Relaxed structures: P41212 TeO2(101) on C2/c SnNb2O6(001)

2 cells of TeO2(101) on 2 of SnNb2O6(001), with [010] along [010]; the film is strained by +2.1% and −4.9% in the plane and +0.9% along its normal. The learned potential PET-MAD placed the film on the substrate, for up to three pairs of terminations. DFT then relaxed up to 6 Å on each side of the interface, with the rest of the substrate held and the rest of the film rigid, and the same atoms of each slab alone.

The interface (28 Nb, 164 O, 14 Sn and 40 Te atoms), relaxed in r2SCAN+rVV10:
246
Lattice="4.8764 0 0 0 17.0806 0 0 0 53.76" pbc="T T F"
O 0.648 2.145 7.094
O 3.086 10.685 7.094
O 4.745 6.456 7.169
O 2.307 14.997 7.169
O 2.381 4.908 7.532
O 4.819 13.449 7.532
Sn 4.084 0.701 8.025
Sn 1.646 9.241 8.025
Nb 1.283 3.506 8.125
Nb 3.721 12.047 8.125
Nb 3.725 6.063 8.487
Nb 1.287 14.603 8.487
O 4.61 4.173 8.948
O 2.889 7.752 8.922
O 2.172 12.713 8.948
O 0.451 16.292 8.922
O 2.352 2.575 9.279
O 4.791 11.115 9.279
O 4.578 1.609 10.018
O 0.162 6.475 10.029
O 2.14 10.149 10.018
O 2.6 15.015 10.029
O 2.635 5.002 10.448
O 0.196 13.542 10.448
Nb 3.7 3.211 10.682
Nb 1.261 11.752 10.682
Sn 1.138 0.257 10.946
Sn 3.576 8.797 10.946
Nb 1.243 5.94 11.42
Nb 3.681 14.48 11.42
O 0.291 4.008 11.628
O 2.73 12.548 11.628
O 2.051 7.573 11.853
O 4.489 16.113 11.853
O 2.655 2.645 12.061
O 0.216 11.185 12.061
O 4.674 6.342 12.805
O 2.236 14.882 12.805
O 0.387 1.471 12.939
O 2.825 10.012 12.939
O 2.131 5.026 13.254
O 4.569 13.566 13.254
Nb 1.17 3.12 13.401
Nb 3.608 11.66 13.401
Sn 3.736 0.219 13.813
Sn 1.298 8.76 13.813
Nb 3.608 5.859 14.226
Nb 1.17 14.399 14.226
O 4.569 3.953 14.372
O 2.131 12.493 14.372
O 2.825 7.508 14.687
O 0.387 16.048 14.687
O 2.236 2.637 14.821
O 4.674 11.177 14.821
O 0.203 6.293 15.58
O 2.641 14.833 15.58
O 4.489 1.422 15.714
O 2.051 9.963 15.714
O 2.745 4.977 16.029
O 0.307 13.517 16.029
Nb 3.706 3.071 16.175
Nb 1.268 11.612 16.175
Sn 1.141 0.171 16.588
Sn 3.579 8.711 16.588
Nb 1.268 5.81 17
Nb 3.706 14.35 17
O 0.307 3.904 17.147
O 2.745 12.445 17.147
O 2.051 7.459 17.462
O 4.489 15.999 17.462
O 2.641 2.588 17.596
O 0.203 11.129 17.596
O 4.674 6.244 18.354
O 2.236 14.785 18.354
O 0.387 1.374 18.488
O 2.825 9.914 18.488
O 2.131 4.928 18.804
O 4.569 13.469 18.804
Nb 1.17 3.023 18.95
Nb 3.608 11.563 18.95
Sn 3.736 0.122 19.363
Sn 1.298 8.662 19.363
Nb 3.608 5.761 19.775
Nb 1.17 14.302 19.775
O 4.569 3.856 19.922
O 2.131 12.396 19.922
O 2.825 7.41 20.237
O 0.387 15.951 20.237
O 2.236 2.54 20.371
O 4.674 11.08 20.371
O 2.612 14.751 21.138
O 4.522 1.319 21.234
O 0.177 6.218 21.156
O 2.033 9.875 21.343
O 2.757 4.871 21.562
O 0.274 13.422 21.574
Nb 3.74 2.974 21.7
Nb 1.214 11.511 21.78
Sn 1.191 0.074 22.07
Sn 3.567 8.55 22.116
O 0.371 3.761 22.632
Nb 1.296 5.737 22.562
Nb 3.672 14.267 22.552
O 2.676 12.366 22.784
O 2.116 7.323 22.971
O 4.526 15.926 22.989
O 2.747 2.421 23.145
O 0.113 11.014 23.17
O 4.802 6.16 24.024
O 2.415 14.798 24.009
O 0.577 1.165 24.067
O 2.18 4.761 24.266
O 4.656 13.393 24.255
Nb 1.222 2.901 24.422
O 2.712 9.847 24.559
Nb 3.577 11.448 24.61
Sn 3.916 16.984 24.856
O 4.562 3.602 25.175
Nb 1.125 14.147 25.249
Nb 3.659 5.469 25.283
Sn 1.268 8.469 25.575
O 2.384 12.59 25.581
O 0.544 15.817 25.728
O 2.717 6.956 25.888
O 4.758 11.165 26.018
O 2.065 2.784 26.161
O 4.312 5.248 27.131
O 0.567 13.627 27.162
O 1.717 9.037 27.633
Te 0.772 2.91 27.664
Te 0.899 11.827 27.661
O 1.25 1.033 27.889
O 4.457 7.657 28.335
O 4.052 16.486 28.261
Te 3.222 6.272 28.489
Te 3.114 14.865 28.556
O 4.18 11.639 28.655
O 2.038 3.615 28.938
O 4.461 2.262 29.326
Te 0.917 8.835 29.318
O 1.842 12.751 29.398
O 1.631 15.722 29.385
Te 0.499 0.3 29.512
O 1.956 7.402 29.95
O 4.017 5.424 30.01
O 2.56 9.992 30.106
O 3.864 14.371 30.2
O 2.3 1.171 30.422
Te 3.079 11.744 30.455
Te 3.011 2.912 30.55
Te 0.507 5.838 31.628
Te 0.541 14.396 31.703
O 1.239 3.278 31.82
O 4.777 7.613 31.778
O 1.357 11.848 31.845
O 0.029 16.187 31.974
O 4.087 1.632 32.391
O 4.164 10.18 32.455
Te 3.155 8.598 32.647
Te 3.13 0.011 32.657
O 4.183 4.991 32.856
O 4.183 13.532 32.856
O 1.744 6.319 33.344
O 1.744 14.86 33.344
Te 0.727 2.728 33.539
Te 0.727 11.269 33.539
O 1.678 1.101 33.728
O 1.678 9.641 33.728
O 2.441 3.626 34.346
O 2.441 12.166 34.346
O 3.754 8.022 34.377
O 3.754 16.562 34.377
Te 2.929 5.458 34.545
Te 2.929 13.998 34.545
Te 0.493 8.265 35.73
Te 0.493 16.806 35.73
O 4.876 1.557 35.927
O 1.314 5.687 35.897
O 4.876 10.097 35.927
O 1.314 14.228 35.897
O 4.112 4.077 36.558
O 4.112 12.617 36.558
Te 3.162 2.451 36.739
Te 3.162 10.991 36.739
O 4.183 7.409 36.935
O 4.183 15.949 36.935
O 1.744 0.197 37.424
O 1.744 8.737 37.424
Te 0.727 5.146 37.619
Te 0.727 13.686 37.619
O 1.678 3.518 37.808
O 1.678 12.059 37.808
O 2.441 6.043 38.426
O 2.441 14.584 38.426
O 3.754 1.899 38.456
O 3.754 10.44 38.456
Te 2.929 7.876 38.625
Te 2.929 16.416 38.625
Te 0.493 2.143 39.81
Te 0.493 10.683 39.81
O 4.876 3.974 40.007
O 1.314 8.105 39.977
O 4.876 12.515 40.007
O 1.314 16.645 39.977
O 4.112 6.494 40.638
O 4.112 15.035 40.638
Te 3.162 4.868 40.819
Te 3.162 13.409 40.819
O 4.183 1.287 41.015
O 4.183 9.827 41.015
O 1.744 2.614 41.504
O 1.744 11.155 41.504
Te 0.727 7.564 41.698
Te 0.727 16.104 41.698
O 1.688 5.929 41.901
O 1.688 14.47 41.901
O 3.771 4.291 42.527
O 2.461 8.463 42.458
O 3.771 12.832 42.527
O 2.461 17.003 42.458
Te 2.932 1.732 42.723
Te 2.932 10.273 42.723
Te 0.513 4.576 43.852
Te 0.513 13.117 43.852
O 4.872 6.366 43.982
O 4.872 14.906 43.982
O 1.304 1.878 44.115
O 1.304 10.419 44.115
O 4.177 0.244 44.807
O 4.177 8.785 44.807
Te 3.091 7.252 44.938
Te 3.091 15.792 44.938
O 4.031 3.753 45.013
O 4.031 12.294 45.013
O 1.52 4.904 45.714
O 1.52 13.444 45.714
Te 0.857 1.349 45.901
Te 0.857 9.89 45.901
O 1.807 8.289 46.16
O 1.807 16.829 46.16
O 3.693 6.307 46.461
O 3.693 14.848 46.461
Te 3.058 4.289 46.625
Te 3.058 12.829 46.625
O 2.379 2.423 46.662
O 2.379 10.964 46.662

The strained slab of P41212 TeO2(101) alone (80 O and 40 Te atoms), relaxed in r2SCAN+rVV10:
120
Lattice="4.8764 0 0 0 17.0806 0 0 0 32" pbc="T T F"
O 4.813 5.168 6.533
O 4.814 13.709 6.533
Te 0.607 3.311 6.569
Te 0.607 11.851 6.569
O 1.253 1.308 6.728
O 1.252 9.848 6.729
O 4.269 7.847 7.038
O 4.27 16.387 7.037
Te 3.315 6.254 7.293
Te 3.315 14.794 7.292
O 3.959 2.708 7.481
O 3.958 11.248 7.481
O 1.611 3.847 8.148
O 1.611 12.387 8.148
Te 0.661 0.35 8.245
Te 0.661 8.891 8.246
O 1.747 7.371 8.38
O 1.747 15.911 8.379
O 3.747 5.712 9.064
O 3.747 14.252 9.063
O 2.433 1.242 9.206
O 2.433 9.783 9.206
Te 2.942 3.025 9.323
Te 2.942 11.566 9.323
Te 0.493 5.88 10.466
Te 0.493 14.42 10.466
O 1.333 3.301 10.651
O 0.007 7.681 10.7
O 1.333 11.841 10.651
O 0.007 16.221 10.7
O 4.131 1.666 11.278
O 4.131 10.206 11.278
Te 3.155 0.048 11.472
Te 3.155 8.589 11.473
O 4.189 4.997 11.675
O 4.189 13.537 11.675
O 1.749 6.325 12.164
O 1.749 14.865 12.164
Te 0.733 2.734 12.359
Te 0.733 11.274 12.359
O 1.683 1.106 12.548
O 1.683 9.646 12.548
O 2.446 3.631 13.166
O 3.76 8.027 13.197
O 2.446 12.172 13.166
O 3.76 16.568 13.197
Te 2.934 5.464 13.365
Te 2.934 14.004 13.365
Te 0.498 8.271 14.55
Te 0.498 16.811 14.55
O 0.005 1.562 14.747
O 1.319 5.693 14.717
O 0.005 10.103 14.747
O 1.319 14.233 14.717
O 4.118 4.082 15.378
O 4.118 12.623 15.378
Te 3.167 2.456 15.559
Te 3.167 10.996 15.559
O 4.189 7.415 15.755
O 4.189 15.955 15.755
O 1.749 0.202 16.244
O 1.749 8.743 16.244
Te 0.733 5.152 16.439
Te 0.733 13.692 16.439
O 1.683 3.524 16.628
O 1.683 12.064 16.628
O 2.446 6.049 17.246
O 2.446 14.589 17.246
O 3.76 1.905 17.276
O 3.76 10.445 17.276
Te 2.934 7.881 17.445
Te 2.934 16.422 17.445
Te 0.498 2.148 18.63
Te 0.498 10.689 18.63
O 0.005 3.98 18.827
O 1.319 8.111 18.797
O 0.005 12.52 18.827
O 1.319 16.651 18.797
O 4.118 6.5 19.458
O 4.118 15.04 19.458
Te 3.167 4.874 19.639
Te 3.167 13.414 19.639
O 4.189 1.292 19.835
O 4.189 9.833 19.835
O 1.749 2.62 20.324
O 1.749 11.16 20.324
Te 0.733 7.569 20.518
Te 0.733 16.11 20.518
O 1.693 5.935 20.721
O 1.693 14.475 20.721
O 3.776 4.297 21.346
O 2.467 8.468 21.278
O 3.776 12.837 21.346
O 2.467 17.008 21.278
Te 2.938 1.738 21.543
Te 2.938 10.278 21.543
Te 0.518 4.582 22.672
Te 0.518 13.122 22.672
O 0.001 6.371 22.802
O 0.001 14.912 22.802
O 1.309 1.884 22.935
O 1.309 10.424 22.935
O 4.183 0.25 23.627
O 4.183 8.79 23.627
O 4.036 3.759 23.833
Te 3.097 7.257 23.757
O 4.036 12.299 23.833
Te 3.097 15.798 23.757
O 1.526 4.91 24.534
O 1.526 13.45 24.534
Te 0.863 1.355 24.721
Te 0.863 9.895 24.721
O 1.812 8.294 24.98
O 1.812 16.834 24.98
O 3.699 6.313 25.281
O 3.699 14.853 25.281
Te 3.064 4.295 25.445
Te 3.064 12.835 25.445
O 2.385 2.429 25.482
O 2.385 10.969 25.482
